Relaxed point defects in Te6Mo3Hg (R3m)

Each is one defect in a periodic cell, named by the atoms that it adds and removes. Nearby atoms may have rearranged, and its site needn't be the most stable one. Unless it was free, the lattice is the bulk crystal's, which may come from another functional.

One interstitial Hg atom (Hg10Mo27Te54, charge +2), relaxed in r2SCAN+rVV10:
91
Lattice="-5.3049 -9.1884 0 5.3049 -9.1884 0 1.7683 1.0209 24.1414" pbc="T T T"
Te -1.717 -15.307 0.102
Te -3.477 -12.217 0.131
Te 0.052 -12.24 0.105
Te -5.25 -9.168 0.134
Te -1.711 -9.155 0.121
Te 1.823 -9.177 0.128
Te -3.481 -6.105 0.141
Te 0.061 -6.091 0.108
Te -1.717 -3.051 0.116
Mo 0.039 -14.268 1.902
Mo -1.701 -11.195 1.902
Mo 1.817 -11.22 1.902
Mo -3.482 -8.146 1.913
Mo 0.055 -8.129 1.901
Mo 3.591 -8.141 1.907
Mo -1.705 -5.075 1.908
Mo 1.83 -5.08 1.897
Mo 0.044 -2.016 1.909
Te 1.822 -15.289 3.704
Te 0.054 -12.234 3.706
Te 3.589 -12.231 3.711
Te -1.705 -9.162 3.708
Te 1.821 -9.173 3.7
Te 5.359 -9.169 3.711
Te 0.064 -6.098 3.705
Te 3.589 -6.106 3.708
Te 1.83 -3.038 3.698
Te 0.095 -14.3 7.1
Te -1.674 -11.237 7.101
Te 1.862 -11.237 7.101
Te -3.442 -8.175 7.1
Te 0.095 -8.174 7.101
Te 3.631 -8.175 7.101
Te -1.673 -5.112 7.1
Te 1.864 -5.111 7.101
Te 0.095 -2.049 7.1
Mo 1.864 -15.327 8.893
Mo 0.096 -12.264 8.893
Mo 3.632 -12.264 8.893
Mo -1.672 -9.201 8.894
Mo 1.864 -9.201 8.894
Mo 5.401 -9.202 8.893
Mo 0.096 -6.138 8.894
Mo 3.633 -6.138 8.894
Mo 1.864 -3.075 8.894
Te 0.095 -14.301 10.686
Te -1.674 -11.239 10.687
Te 1.862 -11.238 10.687
Te -3.443 -8.175 10.686
Te 0.094 -8.175 10.687
Te 3.631 -8.175 10.686
Te -1.674 -5.113 10.686
Te 1.863 -5.112 10.687
Te 0.094 -2.05 10.687
Te 1.902 -15.344 14.102
Te 0.139 -12.28 14.099
Te 3.668 -12.284 14.103
Te -1.643 -9.225 14.09
Te 1.906 -9.217 14.096
Te 5.436 -9.222 14.102
Te 0.125 -6.155 14.095
Te 3.675 -6.152 14.094
Te 1.892 -3.097 14.098
Mo 0.137 -14.316 15.9
Mo -1.64 -11.261 15.892
Mo 1.91 -11.252 15.901
Mo -3.405 -8.194 15.898
Mo 0.126 -8.197 15.885
Mo 3.674 -8.182 15.898
Mo -1.639 -5.127 15.908
Mo 1.9 -5.138 15.891
Mo 0.124 -2.071 15.906
Te 1.902 -15.351 17.695
Te 0.14 -12.273 17.676
Te 3.671 -12.282 17.71
Te -1.633 -9.229 17.667
Te 1.9 -9.207 17.67
Te 5.44 -9.217 17.685
Te 0.137 -6.169 17.672
Te 3.676 -6.143 17.683
Te 1.899 -3.109 17.676
Hg 1.438 -17.097 20.923
Hg 4.111 -10.402 20.933
Hg 1.504 -2.011 20.891
Hg 1.458 -13.427 20.956
Hg -1.144 -12.219 20.993
Hg 1.424 -9.641 21.029
Hg -1.225 -8.78 20.961
Hg 4.078 -7.159 20.992
Hg 1.407 -6.363 21.024
Hg -1.254 -5.429 20.956

One interstitial Hg atom (Hg10Mo27Te54, charge -2), relaxed in r2SCAN+rVV10:
91
Lattice="-5.3049 -9.1884 0 5.3049 -9.1884 0 1.7683 1.0209 24.1414" pbc="T T T"
Te -1.774 -9.224 0.13
Te 1.727 -15.281 0.164
Te 0.029 -6.095 0.153
Hg 3.53 -10.22 0.841
Mo 3.527 -7.795 1.845
Mo -0.141 -14.213 1.887
Mo 1.416 -11.373 1.874
Mo -1.775 -11.335 1.895
Mo -3.495 -8.142 1.921
Mo -0.058 -8.134 1.924
Mo -1.77 -5.125 1.92
Mo 1.884 -5.034 1.887
Mo 0.334 -2.197 1.868
Te 3.53 -12.18 3.56
Te 1.787 -9.19 3.568
Te 5.269 -9.199 3.565
Te 1.72 -15.278 3.677
Te -1.776 -9.22 3.712
Te 0.032 -6.091 3.689
Te -0.074 -12.278 3.803
Te 3.529 -6.072 3.796
Te 1.828 -3.094 3.799
Te -1.77 -11.232 7.147
Te 1.767 -11.232 7.138
Te -3.537 -8.171 7.128
Te -0.002 -8.17 7.129
Te 3.536 -8.18 7.139
Te -1.77 -5.106 7.124
Te -0.002 -2.045 7.137
Te 0.001 -14.299 7.153
Te 1.766 -5.112 7.152
Mo 1.778 -15.323 8.936
Mo 0.002 -12.257 8.942
Mo 3.536 -12.265 8.936
Mo -1.768 -9.192 8.936
Mo 1.762 -9.195 8.939
Mo 5.311 -9.196 8.938
Mo -0.01 -6.133 8.936
Mo 3.537 -6.144 8.942
Mo 1.767 -3.069 8.941
Te 0.001 -14.299 10.731
Te -1.77 -11.231 10.734
Te 1.768 -11.233 10.733
Te -3.535 -8.17 10.733
Te -0.004 -8.169 10.734
Te 3.536 -8.18 10.735
Te -1.77 -5.108 10.735
Te 1.765 -5.111 10.732
Te -0.002 -2.045 10.732
Te 1.778 -15.312 14.203
Te 0.007 -12.25 14.194
Te 3.542 -12.247 14.204
Te -1.76 -9.191 14.201
Te 1.775 -9.189 14.199
Te 5.314 -9.186 14.205
Te 0.008 -6.126 14.201
Te 3.544 -6.125 14.203
Te 1.779 -3.061 14.202
Mo 0.008 -14.281 15.999
Mo -1.754 -11.23 16.001
Mo 1.762 -11.226 16
Mo -3.527 -8.161 16.002
Mo 0.007 -8.163 16
Mo 3.54 -8.164 16
Mo -1.76 -5.101 16.001
Mo 1.771 -5.099 16.001
Mo 0.011 -2.036 16.001
Te 1.776 -15.313 17.796
Te 0.007 -12.252 17.802
Te 3.543 -12.247 17.794
Te -1.759 -9.189 17.798
Te 1.776 -9.189 17.798
Te 5.314 -9.188 17.798
Te 0.007 -6.125 17.793
Te 3.546 -6.127 17.794
Te 1.778 -3.061 17.799
Hg -1.703 -7.117 20.919
Hg 1.71 -7.119 20.916
Hg -0.002 -4.176 20.911
Hg 1.807 -13.307 20.97
Hg 0.007 -10.213 20.963
Hg 3.526 -10.221 20.956
Hg 5.309 -7.165 20.977
Hg 3.511 -4.114 20.966
Hg 1.786 -1.036 20.952
Te -3.207 -7.98 24.023
Te 3.199 -7.967 24.032
Te 0.007 -2.416 23.994
Te -0.007 -14.184 24.077
Te -1.675 -11.271 24.096
Te 1.668 -11.263 24.094

One interstitial Hg atom (Hg10Mo27Te54, charge +1, atomic moments summing to 0.7 μB), relaxed in r2SCAN+rVV10:
91
Lattice="-5.3049 -9.1884 0 5.3049 -9.1884 0 1.7683 1.0209 24.1414" pbc="T T T"
Te -1.705 -15.308 0.091
Te -3.468 -12.219 0.119
Te 0.061 -12.238 0.112
Te -5.24 -9.172 0.129
Te -1.701 -9.15 0.113
Te 1.832 -9.18 0.126
Te -3.475 -6.098 0.13
Te 0.072 -6.089 0.111
Te -1.705 -3.047 0.118
Mo 0.047 -14.27 1.903
Mo -1.699 -11.192 1.899
Mo 1.828 -11.217 1.908
Mo -3.472 -8.142 1.909
Mo 0.063 -8.133 1.901
Mo 3.599 -8.141 1.904
Mo -1.7 -5.074 1.908
Mo 1.845 -5.08 1.897
Mo 0.059 -2.019 1.911
Te 1.829 -15.287 3.699
Te 0.058 -12.231 3.7
Te 3.599 -12.23 3.708
Te -1.699 -9.16 3.7
Te 1.83 -9.168 3.697
Te 5.369 -9.165 3.703
Te 0.072 -6.098 3.698
Te 3.598 -6.108 3.703
Te 1.84 -3.039 3.695
Te 0.093 -14.294 7.098
Te -1.675 -11.231 7.098
Te 1.861 -11.231 7.098
Te -3.444 -8.168 7.098
Te 0.093 -8.168 7.098
Te 3.63 -8.169 7.098
Te -1.675 -5.106 7.098
Te 1.861 -5.105 7.098
Te 0.094 -2.043 7.097
Mo 1.863 -15.32 8.89
Mo 0.094 -12.257 8.89
Mo 3.631 -12.257 8.89
Mo -1.674 -9.194 8.891
Mo 1.862 -9.195 8.891
Mo 5.399 -9.195 8.89
Mo 0.094 -6.132 8.891
Mo 3.631 -6.132 8.89
Mo 1.863 -3.069 8.891
Te 0.092 -14.296 10.682
Te -1.676 -11.234 10.682
Te 1.861 -11.234 10.682
Te -3.445 -8.17 10.682
Te 0.092 -8.171 10.682
Te 3.629 -8.171 10.682
Te -1.676 -5.108 10.682
Te 1.861 -5.108 10.682
Te 0.092 -2.045 10.682
Te 1.893 -15.331 14.106
Te 0.13 -12.264 14.106
Te 3.667 -12.27 14.107
Te -1.649 -9.21 14.104
Te 1.903 -9.207 14.104
Te 5.432 -9.209 14.107
Te 0.124 -6.147 14.097
Te 3.669 -6.141 14.102
Te 1.892 -3.082 14.103
Mo 0.131 -14.297 15.902
Mo -1.645 -11.248 15.899
Mo 1.904 -11.241 15.902
Mo -3.415 -8.177 15.903
Mo 0.127 -8.185 15.89
Mo 3.672 -8.173 15.901
Mo -1.641 -5.12 15.899
Mo 1.895 -5.122 15.891
Mo 0.127 -2.057 15.906
Te 1.898 -15.326 17.694
Te 0.135 -12.256 17.69
Te 3.671 -12.276 17.699
Te -1.639 -9.209 17.677
Te 1.903 -9.196 17.681
Te 5.436 -9.207 17.697
Te 0.132 -6.152 17.675
Te 3.671 -6.127 17.689
Te 1.896 -3.097 17.69
Hg 1.496 -16.86 20.904
Hg 4.02 -10.784 20.936
Hg 4.021 -7.398 20.947
Hg -1.355 -5.732 20.917
Hg 1.635 -13.029 20.97
Hg -1.321 -9.119 21.044
Hg 1.484 -6.106 20.974
Hg 4.015 -3.488 21.001
Hg 1.542 -1.89 20.953
Hg 1.467 -9.487 21.06

One interstitial Hg atom (Hg10Mo27Te54, charge -1, atomic moments summing to 1 μB), loosely relaxed in r2SCAN+rVV10:
91
Lattice="-5.3049 -9.1884 0 5.3049 -9.1884 0 1.7683 1.0209 24.1414" pbc="T T T"
Te -1.773 -9.234 0.14
Te 0.024 -6.097 0.148
Te 1.741 -15.287 0.15
Hg 3.526 -10.224 0.838
Mo 3.519 -7.801 1.842
Mo -0.103 -14.228 1.886
Mo -1.778 -11.356 1.897
Mo 1.405 -11.348 1.878
Mo -3.493 -8.133 1.924
Mo -0.06 -8.127 1.927
Mo -1.773 -5.12 1.914
Mo 1.863 -5.033 1.886
Mo 0.338 -2.176 1.867
Te 3.528 -12.17 3.552
Te 1.78 -9.175 3.584
Te 5.269 -9.185 3.571
Te 1.739 -15.279 3.688
Te -1.776 -9.233 3.706
Te 0.022 -6.084 3.692
Te -0.071 -12.289 3.807
Te 3.531 -6.065 3.792
Te 1.821 -3.096 3.803
Te 1.769 -11.231 7.141
Te -3.538 -8.169 7.133
Te -0.002 -8.167 7.133
Te 3.535 -8.174 7.144
Te -1.77 -5.105 7.133
Te -0.003 -2.043 7.14
Te 0 -14.297 7.155
Te -1.769 -11.23 7.155
Te 1.767 -5.109 7.154
Mo 1.773 -15.323 8.939
Mo 0.003 -12.257 8.945
Mo 3.537 -12.26 8.939
Mo -1.768 -9.189 8.939
Mo 1.762 -9.194 8.94
Mo 5.31 -9.196 8.94
Mo -0.005 -6.134 8.939
Mo 3.537 -6.138 8.946
Mo 1.766 -3.069 8.944
Te 0.001 -14.298 10.736
Te -1.77 -11.23 10.735
Te 1.769 -11.232 10.734
Te -3.537 -8.169 10.734
Te -0.003 -8.167 10.735
Te 3.535 -8.176 10.735
Te -1.77 -5.107 10.734
Te 1.765 -5.109 10.736
Te -0.003 -2.044 10.734
Te 1.777 -15.316 14.201
Te 0.008 -12.254 14.199
Te 3.544 -12.25 14.204
Te -1.76 -9.191 14.203
Te 1.777 -9.19 14.201
Te 5.313 -9.19 14.202
Te 0.008 -6.126 14.201
Te 3.545 -6.128 14.202
Te 1.779 -3.063 14.203
Mo 0.008 -14.289 15.997
Mo -1.757 -11.23 16
Mo 1.768 -11.227 15.999
Mo -3.532 -8.165 16
Mo 0.008 -8.164 15.998
Mo 3.544 -8.167 15.999
Mo -1.763 -5.102 15.999
Mo 1.775 -5.101 15.999
Mo 0.009 -2.037 16.001
Te 1.776 -15.317 17.793
Te 0.008 -12.257 17.796
Te 3.543 -12.252 17.79
Te -1.76 -9.189 17.794
Te 1.776 -9.189 17.794
Te 5.313 -9.19 17.796
Te 0.008 -6.128 17.788
Te 3.546 -6.13 17.792
Te 1.778 -3.065 17.794
Hg -1.699 -7.111 20.917
Hg 1.705 -7.114 20.91
Hg -0.002 -4.19 20.913
Hg 1.786 -1.038 20.949
Hg 1.811 -13.311 20.963
Hg 0.006 -10.214 20.952
Hg 3.524 -10.223 20.955
Hg 5.308 -7.169 20.969
Hg 3.507 -4.117 20.958
Te -3.211 -7.968 24.028
Te 3.195 -7.962 24.031
Te 0.01 -2.414 23.975
Te -0.005 -14.177 24.081
Te -1.679 -11.275 24.094
Te 1.672 -11.275 24.096

One interstitial Mo atom (Hg9Mo28Te54, charge +2), relaxed in r2SCAN+rVV10:
91
Lattice="-5.3049 -9.1884 0 5.3049 -9.1884 0 1.7683 1.0209 24.1414" pbc="T T T"
Te -0.005 -18.348 0.047
Te 1.763 -15.286 0.047
Te -0.004 -12.223 0.048
Te 3.53 -12.223 0.047
Te -1.775 -9.159 0.048
Te -1.771 -15.287 0.054
Te -3.542 -12.22 0.054
Te 1.763 -9.16 0.051
Te -0.008 -6.098 0.054
Mo -0.005 -14.259 1.842
Mo -1.773 -11.196 1.841
Mo 1.762 -11.198 1.842
Mo -3.544 -8.134 1.841
Mo -0.007 -8.135 1.842
Mo 3.53 -8.135 1.843
Mo -1.777 -5.07 1.842
Mo 1.762 -5.072 1.842
Mo -0.009 -2.007 1.841
Te 1.763 -15.286 3.638
Te -0.005 -12.223 3.638
Te 3.531 -12.223 3.638
Te -1.774 -9.16 3.637
Te 1.763 -9.161 3.638
Te 5.3 -9.16 3.638
Te -0.006 -6.098 3.638
Te 3.532 -6.098 3.638
Te 1.763 -3.034 3.636
Te -0.002 -14.287 7.122
Te -1.772 -11.222 7.123
Te 1.767 -11.223 7.124
Te -3.54 -8.161 7.123
Te -0.003 -8.16 7.123
Te 3.534 -8.163 7.123
Te -1.772 -5.097 7.123
Te 1.764 -5.098 7.123
Te -0.004 -2.034 7.124
Mo 1.771 -15.314 8.92
Mo 3.536 -12.252 8.925
Mo 0 -12.249 8.92
Mo -1.77 -9.183 8.921
Mo 1.765 -9.187 8.922
Mo 5.306 -9.187 8.923
Mo -0.006 -6.125 8.92
Mo 3.535 -6.127 8.918
Mo 1.764 -3.06 8.92
Te 0 -14.29 10.703
Te -1.771 -11.221 10.702
Te 1.766 -11.224 10.714
Te -3.538 -8.159 10.716
Te -0.004 -8.159 10.715
Te 3.534 -8.162 10.712
Te -1.772 -5.101 10.718
Te 1.762 -5.101 10.702
Te -0.004 -2.034 10.715
Te -0.101 -12.322 14.077
Te 3.537 -6.044 14.057
Te 1.88 -3.14 14.082
Te 1.751 -15.329 14.249
Te 3.543 -12.32 14.227
Te -1.762 -9.23 14.184
Te 1.725 -9.19 14.218
Te 5.359 -9.193 14.217
Te 0.023 -6.143 14.231
Mo -0.086 -14.28 16.028
Mo 1.406 -11.457 16.027
Mo -1.761 -11.264 16.025
Mo 3.54 -10.215 16.011
Mo -3.473 -8.195 16.021
Mo -0.055 -8.182 16.02
Mo 3.541 -7.754 16.027
Mo -1.756 -5.162 16.024
Mo 1.841 -5.108 16.028
Mo 0.369 -2.269 16.027
Te 1.757 -15.337 17.795
Te 3.544 -12.314 17.815
Te 1.729 -9.194 17.818
Te 5.356 -9.198 17.821
Te 0.02 -6.152 17.812
Te -1.76 -9.226 17.853
Te -0.099 -12.324 17.978
Te 3.538 -6.048 17.999
Te 1.88 -3.142 17.973
Hg -1.774 -7.186 20.938
Hg 1.783 -13.347 21.018
Hg 3.541 -10.206 21.006
Hg 5.311 -7.179 21.049
Hg -0.009 -4.159 21.019
Hg 0.011 -10.229 21.064
Hg 1.776 -7.184 21.063
Hg 1.773 -1.052 21.052
Hg 3.546 -4.118 21.177

One interstitial Mo atom (Hg9Mo28Te54, charge -2), relaxed in r2SCAN+rVV10:
91
Lattice="-5.3049 -9.1884 0 5.3049 -9.1884 0 1.7683 1.0209 24.1414" pbc="T T T"
Te 1.756 -15.315 0.013
Te -1.761 -9.241 0.018
Te -1.723 -3.061 0.043
Te 0.034 -6.111 0.118
Mo 3.535 -9.949 1.652
Mo -0.049 -14.304 1.849
Mo 1.454 -11.39 1.792
Mo -1.78 -11.336 1.837
Mo -3.489 -8.136 1.779
Mo -1.802 -5.116 1.822
Mo 0.396 -2.13 1.809
Mo -0.09 -8.21 1.862
Mo 1.841 -4.95 1.891
Mo 3.077 -7.64 2.061
Te 3.574 -12.172 3.499
Te 5.3 -9.094 3.526
Te 1.777 -15.323 3.625
Te -1.831 -9.217 3.635
Te -0.006 -6.098 3.612
Te -0.054 -12.31 3.729
Te 1.582 -9.26 3.664
Te 1.845 -3.042 3.798
Te 3.569 -5.91 3.917
Te 1.773 -11.229 7.149
Te -3.533 -8.157 7.141
Te -0.007 -8.156 7.132
Te 3.533 -8.161 7.141
Te -1.767 -5.097 7.13
Te 0.001 -2.033 7.14
Te 0.016 -14.286 7.158
Te -1.76 -11.22 7.151
Te 1.763 -5.099 7.153
Mo 1.782 -15.31 8.947
Mo 3.548 -12.254 8.944
Mo -1.761 -9.184 8.943
Mo 1.761 -9.183 8.938
Mo 5.308 -9.187 8.941
Mo -0.006 -6.126 8.942
Mo 3.542 -6.124 8.942
Mo 1.772 -3.054 8.942
Mo 0.003 -12.249 8.951
Te 0.003 -14.292 10.743
Te -1.768 -11.223 10.741
Te 1.774 -11.221 10.735
Te -3.535 -8.16 10.737
Te 0 -8.157 10.741
Te 3.533 -8.162 10.733
Te -1.764 -5.1 10.744
Te 1.769 -5.099 10.736
Te 0.004 -2.033 10.737
Te 1.787 -15.325 14.191
Te 0.013 -12.264 14.183
Te 3.55 -12.26 14.202
Te -1.752 -9.199 14.193
Te 1.782 -9.197 14.189
Te 5.321 -9.198 14.183
Te 0.016 -6.141 14.183
Te 3.55 -6.14 14.19
Te 1.787 -3.075 14.194
Mo 0.013 -14.292 15.984
Mo -1.747 -11.246 15.99
Mo 1.765 -11.238 15.989
Mo -3.53 -8.179 15.986
Mo 0.017 -8.169 15.991
Mo 3.554 -8.181 15.985
Mo -1.745 -5.119 15.988
Mo 1.774 -5.117 15.987
Mo 0.021 -2.042 15.989
Te 1.785 -15.33 17.779
Te 0.014 -12.268 17.79
Te 3.551 -12.263 17.777
Te -1.755 -9.2 17.782
Te 1.787 -9.198 17.786
Te 5.32 -9.2 17.789
Te 0.016 -6.139 17.791
Te 3.553 -6.142 17.779
Te 1.786 -3.079 17.785
Hg 1.736 -13.387 20.925
Hg 0.027 -10.17 20.9
Hg -1.762 -7.158 20.941
Hg 1.782 -7.042 20.943
Hg 3.578 -4.107 20.92
Hg 1.788 -1.084 20.938
Hg 3.524 -10.263 20.984
Hg 5.302 -7.245 20.958
Hg -0.005 -4.156 21.025
Te -1.653 -11.31 24.044
Te -3.374 -8.271 24.009
Te 1.667 -11.349 24.059
Te 3.401 -8.133 24.11
Te 5.295 -5.108 24.12

One interstitial Mo atom (Hg9Mo28Te54, charge +1, atomic moments summing to 0.9 μB), relaxed in r2SCAN+rVV10:
91
Lattice="-5.3049 -9.1884 0 5.3049 -9.1884 0 1.7683 1.0209 24.1414" pbc="T T T"
Te -0.005 -18.347 0.046
Te 1.763 -15.285 0.047
Te -0.003 -12.222 0.047
Te 3.531 -12.222 0.046
Te -1.774 -9.158 0.047
Te 1.764 -9.16 0.05
Te -1.771 -15.286 0.053
Te -3.541 -12.22 0.053
Te -0.007 -6.097 0.052
Mo -0.005 -14.258 1.843
Mo -1.772 -11.195 1.842
Mo 1.762 -11.197 1.843
Mo -3.543 -8.133 1.841
Mo -0.007 -8.134 1.843
Mo 3.531 -8.134 1.843
Mo -1.776 -5.07 1.843
Mo 1.762 -5.071 1.843
Mo -0.009 -2.007 1.842
Te 1.764 -15.286 3.638
Te -0.004 -12.222 3.638
Te 3.532 -12.222 3.638
Te -1.773 -9.159 3.638
Te 1.764 -9.16 3.638
Te 5.301 -9.159 3.638
Te -0.005 -6.096 3.638
Te 3.533 -6.097 3.638
Te 1.764 -3.033 3.637
Te -0.002 -14.287 7.123
Te -1.771 -11.222 7.123
Te 1.766 -11.223 7.124
Te -3.541 -8.161 7.123
Te -0.003 -8.161 7.122
Te 3.533 -8.163 7.124
Te -1.772 -5.096 7.122
Te 1.764 -5.098 7.122
Te -0.004 -2.034 7.124
Mo 1.771 -15.314 8.919
Mo 3.535 -12.251 8.923
Mo 0 -12.25 8.919
Mo -1.77 -9.183 8.919
Mo 1.764 -9.187 8.922
Mo 5.305 -9.187 8.923
Mo -0.006 -6.126 8.919
Mo 3.535 -6.127 8.918
Mo 1.765 -3.061 8.919
Te 0.001 -14.29 10.704
Te -1.771 -11.221 10.703
Te 1.766 -11.224 10.715
Te -3.538 -8.16 10.717
Te -0.005 -8.16 10.716
Te 3.533 -8.162 10.713
Te -1.772 -5.1 10.719
Te 1.762 -5.102 10.703
Te -0.004 -2.036 10.715
Te -0.094 -12.329 14.08
Te 3.538 -6.032 14.067
Te 1.87 -3.143 14.088
Te 1.753 -15.333 14.249
Te 3.542 -12.32 14.249
Te -1.763 -9.25 14.211
Te 1.726 -9.183 14.231
Te 5.355 -9.187 14.231
Te 0.023 -6.144 14.236
Mo -0.083 -14.267 16.03
Mo 1.404 -11.446 16.029
Mo -1.762 -11.328 16.03
Mo 3.535 -10.202 16.02
Mo -3.475 -8.193 16.024
Mo -0.054 -8.182 16.023
Mo 3.539 -7.743 16.028
Mo -1.757 -5.17 16.027
Mo 1.846 -5.089 16.031
Mo 0.365 -2.258 16.032
Te 1.758 -15.34 17.801
Te 3.543 -12.317 17.803
Te -1.761 -9.247 17.834
Te 1.727 -9.188 17.816
Te 5.356 -9.194 17.815
Te 0.021 -6.153 17.814
Te -0.09 -12.332 17.98
Te 3.54 -6.037 17.994
Te 1.872 -3.146 17.975
Hg 1.783 -13.349 21.005
Hg 3.541 -10.208 20.987
Hg -1.773 -7.18 20.958
Hg 1.773 -7.187 21.047
Hg 5.317 -7.182 21.034
Hg -0.008 -4.162 21.007
Hg 1.773 -1.051 21.04
Hg 0.01 -10.227 21.051
Hg 3.546 -4.117 21.156

One interstitial Mo atom (Hg9Mo28Te54, charge -1, atomic moments summing to 0.9 μB), relaxed in r2SCAN+rVV10:
91
Lattice="-5.3049 -9.1884 0 5.3049 -9.1884 0 1.7683 1.0209 24.1414" pbc="T T T"
Te 1.75 -15.313 0.012
Te -1.76 -9.243 0.018
Te -1.726 -3.057 0.034
Te 0.032 -6.105 0.12
Mo 3.539 -9.953 1.657
Mo -0.052 -14.307 1.848
Mo 1.451 -11.386 1.784
Mo -1.778 -11.335 1.833
Mo -3.489 -8.136 1.778
Mo -1.808 -5.105 1.817
Mo 0.395 -2.132 1.803
Mo -0.093 -8.201 1.862
Mo 1.841 -4.957 1.889
Mo 3.082 -7.641 2.059
Te 3.569 -12.168 3.5
Te 5.307 -9.098 3.532
Te 1.772 -15.321 3.614
Te -1.829 -9.222 3.631
Te -0.012 -6.09 3.607
Te -0.053 -12.307 3.724
Te 1.582 -9.257 3.663
Te 1.844 -3.042 3.795
Te 3.566 -5.913 3.918
Te 1.773 -11.226 7.149
Te -3.535 -8.159 7.145
Te -0.005 -8.157 7.137
Te 3.535 -8.16 7.141
Te -1.766 -5.094 7.135
Te 0.001 -2.031 7.143
Te 0.017 -14.283 7.159
Te -1.76 -11.219 7.153
Te 1.764 -5.098 7.156
Mo 1.781 -15.31 8.947
Mo 3.545 -12.251 8.945
Mo -1.764 -9.184 8.944
Mo 1.766 -9.183 8.939
Mo 5.306 -9.185 8.942
Mo -0.005 -6.124 8.944
Mo 3.543 -6.124 8.942
Mo 1.772 -3.054 8.943
Mo 0.005 -12.248 8.951
Te 0.004 -14.289 10.74
Te -1.767 -11.222 10.74
Te 1.773 -11.22 10.737
Te -3.536 -8.161 10.737
Te 0.001 -8.159 10.737
Te 3.535 -8.16 10.734
Te -1.765 -5.097 10.742
Te 1.77 -5.097 10.734
Te 0.003 -2.033 10.737
Te 1.785 -15.327 14.192
Te 0.015 -12.262 14.189
Te 3.551 -12.262 14.197
Te -1.752 -9.202 14.196
Te 1.784 -9.2 14.193
Te 5.321 -9.203 14.188
Te 0.015 -6.14 14.189
Te 3.552 -6.139 14.191
Te 1.785 -3.076 14.193
Mo 0.015 -14.297 15.985
Mo -1.752 -11.244 15.991
Mo 1.777 -11.238 15.99
Mo -3.528 -8.179 15.987
Mo 0.016 -8.172 15.99
Mo 3.555 -8.179 15.985
Mo -1.751 -5.117 15.988
Mo 1.778 -5.116 15.986
Mo 0.017 -2.048 15.989
Te 1.783 -15.332 17.779
Te 0.016 -12.268 17.786
Te 3.553 -12.267 17.783
Te -1.755 -9.203 17.781
Te 1.787 -9.199 17.784
Te 5.32 -9.205 17.787
Te 0.015 -6.138 17.786
Te 3.554 -6.142 17.778
Te 1.783 -3.083 17.785
Hg 1.734 -13.4 20.93
Hg 0.026 -10.158 20.905
Hg -1.765 -7.158 20.944
Hg 1.787 -7.038 20.944
Hg 3.58 -4.106 20.92
Hg 1.786 -1.085 20.941
Hg 3.523 -10.27 20.984
Hg 5.299 -7.249 20.959
Hg -0.004 -4.156 21.025
Te -1.65 -11.315 24.04
Te -3.371 -8.277 24.014
Te 1.668 -11.348 24.054
Te 3.405 -8.133 24.112
Te 5.295 -5.111 24.118

One interstitial Te atom (Hg9Mo27Te55, charge +2), relaxed in r2SCAN+rVV10:
91
Lattice="-5.3049 -9.1884 0 5.3049 -9.1884 0 1.7683 1.0209 24.1414" pbc="T T T"
Te 0 -18.245 0.209
Te -1.758 -15.178 0.217
Te 1.772 -15.197 0.228
Te -3.515 -12.121 0.218
Te 0.004 -12.145 0.196
Te 3.549 -12.133 0.174
Te -1.74 -9.058 0.217
Te 1.794 -9.024 0.236
Te 0.023 -5.982 0.212
Mo 0.003 -14.159 2.003
Mo -1.743 -11.097 1.995
Mo 1.78 -11.101 1.967
Mo -3.523 -8.054 1.99
Mo 0.011 -8.014 2.005
Mo 3.562 -8.019 2.013
Mo -1.753 -4.966 1.987
Mo 1.782 -4.968 2.002
Mo 0.001 -1.909 1.981
Te 1.786 -15.195 3.784
Te 0.026 -12.119 3.79
Te 3.543 -12.121 3.779
Te -1.75 -9.063 3.797
Te 1.784 -9.067 3.788
Te 5.323 -9.072 3.796
Te 0.009 -5.984 3.802
Te 3.548 -5.989 3.812
Te 1.779 -2.925 3.788
Te 0.002 -14.199 7.151
Te -1.767 -11.137 7.151
Te 1.77 -11.136 7.154
Te -3.537 -8.073 7.153
Te 0 -8.072 7.153
Te 3.537 -8.075 7.153
Te -1.769 -5.01 7.154
Te 1.768 -5.01 7.153
Te -0.001 -1.948 7.153
Mo 1.768 -15.226 8.946
Mo 0.001 -12.164 8.944
Mo 3.537 -12.164 8.946
Mo -1.768 -9.101 8.943
Mo 1.768 -9.101 8.946
Mo 5.305 -9.101 8.946
Mo -0.001 -6.037 8.946
Mo 3.537 -6.037 8.943
Mo 1.768 -2.975 8.944
Te -0.005 -14.2 10.736
Te -1.771 -11.138 10.734
Te 1.765 -11.138 10.737
Te -3.539 -8.075 10.737
Te -0.005 -8.075 10.737
Te 3.533 -8.073 10.736
Te -1.773 -5.012 10.738
Te 1.767 -5.012 10.735
Te -0.002 -1.95 10.737
Te 1.725 -15.24 14.1
Te -0.042 -12.184 14.105
Te 3.496 -12.167 14.128
Te -1.814 -9.146 14.118
Te 1.73 -9.117 14.095
Te 5.259 -9.115 14.086
Te -0.034 -6.047 14.081
Te 3.504 -6.05 14.131
Te 1.739 -2.997 14.105
Mo -0.023 -14.198 15.921
Mo -1.805 -11.198 15.929
Mo 1.688 -11.14 15.915
Mo -3.603 -8.096 15.893
Mo -0.038 -8.077 15.88
Mo 3.499 -8.11 15.91
Mo -1.798 -5.055 15.894
Mo 1.705 -5.024 15.912
Mo -0.006 -1.943 15.905
Te 3.504 -12.185 17.629
Te -1.812 -9.12 17.647
Te 1.742 -15.258 17.685
Te -0.036 -12.188 17.749
Te 1.699 -9.097 17.681
Te 5.271 -9.111 17.705
Te -0.048 -6.069 17.695
Te 3.496 -6.058 17.681
Te 1.719 -3.01 17.717
Hg -2.115 -8.153 20.653
Hg 3.176 -12.135 20.752
Hg 2.99 -2.253 20.923
Hg 1.467 -14.314 20.954
Te 3.193 -9.457 21.019
Hg 4.305 -6.147 21.028
Hg 0.344 -9.289 21.247
Hg 1.64 -6.273 21.161
Hg -0.892 -5.386 21.186
Hg 5.966 -9.031 21.277
